Relaxed structures: F-43m ZnSe(100) on P4/nmm ThOTe(001)

2 cells of ZnSe(100) on 2 of ThOTe(001), with [001] along [110]; the film is strained by +3.5% and +3.5% in the plane and −4.0% along its normal. The learned potential PET-MAD placed the film on the substrate, for up to three pairs of terminations. DFT then relaxed up to 6 Å on each side of the interface, with the rest of the substrate held and the rest of the film rigid, and the same atoms of each slab alone.

The interface (12 O, 14 Se, 12 Te, 12 Th and 14 Zn atoms), relaxed in r2SCAN+rVV10:
64
Lattice="4.1307 4.1307 0 -4.1307 4.1307 0 0 0 53.76" pbc="T T F"
Te -2.068 4.131 6.993
Te 2.063 4.131 6.993
Th -0.004 2.065 8.545
Th -0.004 6.196 8.545
O 0 -0.001 9.786
O -2.066 2.066 9.787
O 2.065 2.066 9.787
O 0 4.13 9.786
Th -2.068 4.132 11.054
Th 2.063 4.132 11.054
Te 0 2.065 12.522
Te 0 6.196 12.522
Te -2.065 4.131 14.65
Te 2.065 4.131 14.65
Th 0 2.065 16.138
Th 0 6.196 16.138
O 0 0 17.419
O -2.065 2.065 17.419
O 2.065 2.065 17.419
O 0 4.131 17.419
Th -2.065 4.131 18.7
Th 2.065 4.131 18.7
Te 0 2.065 20.188
Te 0 6.196 20.188
Te -2.065 4.131 22.316
Te 2.065 4.131 22.316
Th -0.001 2.063 23.802
Th -0.002 6.197 23.803
O -2.065 2.065 25.072
O 0 4.13 25.064
O -2.065 6.195 25.072
O 0 8.261 25.091
Th -2.057 4.13 26.346
Th 2.055 4.13 26.347
Te -0.001 2.059 27.852
Te -0.001 6.2 27.851
Zn 0 4.127 29.852
Se -2.253 4.13 30.335
Se 2.254 4.13 30.334
Zn -2.065 6.195 31.703
Zn 2.065 6.194 31.703
Se 0 2.073 33.065
Se 0 6.183 33.065
Zn -0.002 4.128 34.417
Zn -0.002 8.259 34.405
Se -2.068 4.128 35.757
Se 2.063 4.128 35.757
Zn 2.063 2.063 37.111
Zn 2.063 6.193 37.111
Se -0.002 2.063 38.466
Se -0.002 6.193 38.466
Zn -0.002 4.128 39.82
Zn 4.128 4.128 39.82
Se -2.068 4.128 41.175
Se 2.063 4.128 41.175
Zn 2.063 2.063 42.53
Zn 2.063 6.193 42.53
Se -0.013 2.063 43.886
Se 0.007 6.193 43.886
Zn -0.002 4.128 45.261
Zn -0.002 8.259 45.259
Se 2.064 3.946 46.663
Se -2.068 4.315 46.662
Zn 2.062 6.197 46.746

The strained slab of F-43m ZnSe(100) alone (14 Se and 14 Zn atoms), relaxed in r2SCAN+rVV10:
28
Lattice="4.1307 4.1307 0 -4.1307 4.1307 0 0 0 30.24" pbc="T T F"
Zn -0.008 4.13 6.843
Se -2.257 4.128 6.927
Se 2.242 4.128 6.928
Zn 2.058 2.062 8.33
Zn 2.062 6.193 8.329
Se -0.006 2.074 9.706
Se -0.005 6.18 9.704
Zn -0.001 8.257 11.049
Zn 0 4.127 11.065
Se -2.066 4.125 12.408
Se 2.064 4.125 12.408
Zn -2.066 6.19 13.762
Zn 2.064 6.19 13.762
Se -0.001 2.06 15.117
Se -0.001 6.19 15.117
Zn -0.001 4.125 16.471
Zn -0.001 8.256 16.471
Se -2.066 4.125 17.826
Se 2.064 4.125 17.826
Zn -2.066 6.19 19.181
Zn 2.064 6.19 19.181
Se -0.011 2.06 20.537
Se 0.009 6.19 20.537
Zn -0.001 4.125 21.912
Zn 0 8.256 21.91
Se 2.065 3.943 23.313
Se -2.067 4.312 23.313
Zn 2.063 6.194 23.397

The interface (12 O, 14 Se, 12 Te, 12 Th and 14 Zn atoms), relaxed in r2SCAN+rVV10:
64
Lattice="4.1307 4.1307 0 -4.1307 4.1307 0 0 0 56" pbc="T T F"
Te -2.068 4.131 6.928
Te 2.063 4.131 6.928
Th -0.004 2.065 8.479
Th -0.004 6.196 8.479
O 0 -0.001 9.72
O -2.066 2.066 9.721
O 2.065 2.066 9.721
O 0 4.13 9.72
Th -2.068 4.132 10.988
Th 2.063 4.132 10.988
Te 0 2.065 12.456
Te 0 6.196 12.456
Te -2.065 4.131 14.584
Te 2.065 4.131 14.584
Th 0 2.065 16.073
Th 0 6.196 16.073
O 0 0 17.354
O -2.065 2.065 17.354
O 2.065 2.065 17.354
O 0 4.131 17.354
Th -2.065 4.131 18.634
Th 2.065 4.131 18.634
Te 0 2.065 20.123
Te 0 6.196 20.123
Te -2.065 4.131 22.251
Te 2.065 4.131 22.251
Th 0.005 2.065 23.736
Th 0.004 6.196 23.736
O -2.058 2.063 25.01
O -4.126 4.13 25.011
O 0.01 4.131 25.01
O -2.058 6.198 25.009
Th 2.073 4.131 26.242
Th -2.057 4.131 26.318
Te 0.019 2.059 27.827
Te 0.019 6.202 27.828
Se -1.773 4.126 29.836
Zn 1.524 1.604 31.269
Zn 1.523 6.646 31.266
Se -0.456 2.012 32.56
Se -0.456 6.238 32.561
Zn -0.338 4.125 33.87
Zn 3.757 4.126 33.97
Se -2.404 4.127 35.261
Se 1.681 4.126 35.276
Zn 1.708 2.061 36.617
Zn 1.708 6.191 36.617
Se -0.357 2.061 37.971
Se -0.357 6.191 37.971
Zn -0.357 4.126 39.326
Zn 3.773 4.126 39.326
Se -2.423 4.126 40.681
Se 1.708 4.126 40.681
Zn 1.708 2.061 42.035
Zn 1.708 6.191 42.035
Se -0.357 2.061 43.39
Se -0.357 6.191 43.39
Zn -0.356 4.101 44.738
Zn 3.773 4.151 44.735
Se -2.424 4.131 46.112
Se 1.711 4.128 46.113
Zn -1.889 6.197 47.359
Zn 1.178 6.2 47.353
Se -0.354 6.171 49.058

The strained slab of F-43m ZnSe(100) alone (14 Se and 14 Zn atoms), relaxed in r2SCAN+rVV10:
28
Lattice="4.1307 4.1307 0 -4.1307 4.1307 0 0 0 33.6" pbc="T T F"
Se -2.382 4.117 7.071
Zn -2.375 2.585 8.776
Zn -2.373 5.655 8.77
Se -0.309 2.057 10.015
Se -0.313 6.189 10.017
Zn -0.275 4.123 11.389
Zn 3.792 4.122 11.392
Se -2.372 4.12 12.721
Se 1.757 4.121 12.754
Zn 1.762 2.055 14.088
Zn 1.762 6.186 14.088
Se -0.304 2.055 15.443
Se -0.304 6.186 15.443
Zn -0.304 4.12 16.797
Zn 3.827 4.12 16.797
Se -2.369 4.12 18.152
Se 1.762 4.12 18.152
Zn 1.762 2.055 19.506
Zn 1.762 6.186 19.506
Se -0.304 2.055 20.861
Se -0.304 6.186 20.861
Zn -0.303 4.095 22.209
Zn 3.827 4.145 22.206
Se -2.371 4.125 23.583
Se 1.764 4.122 23.584
Zn -1.836 6.191 24.83
Zn 1.231 6.194 24.824
Se -0.3 6.165 26.529
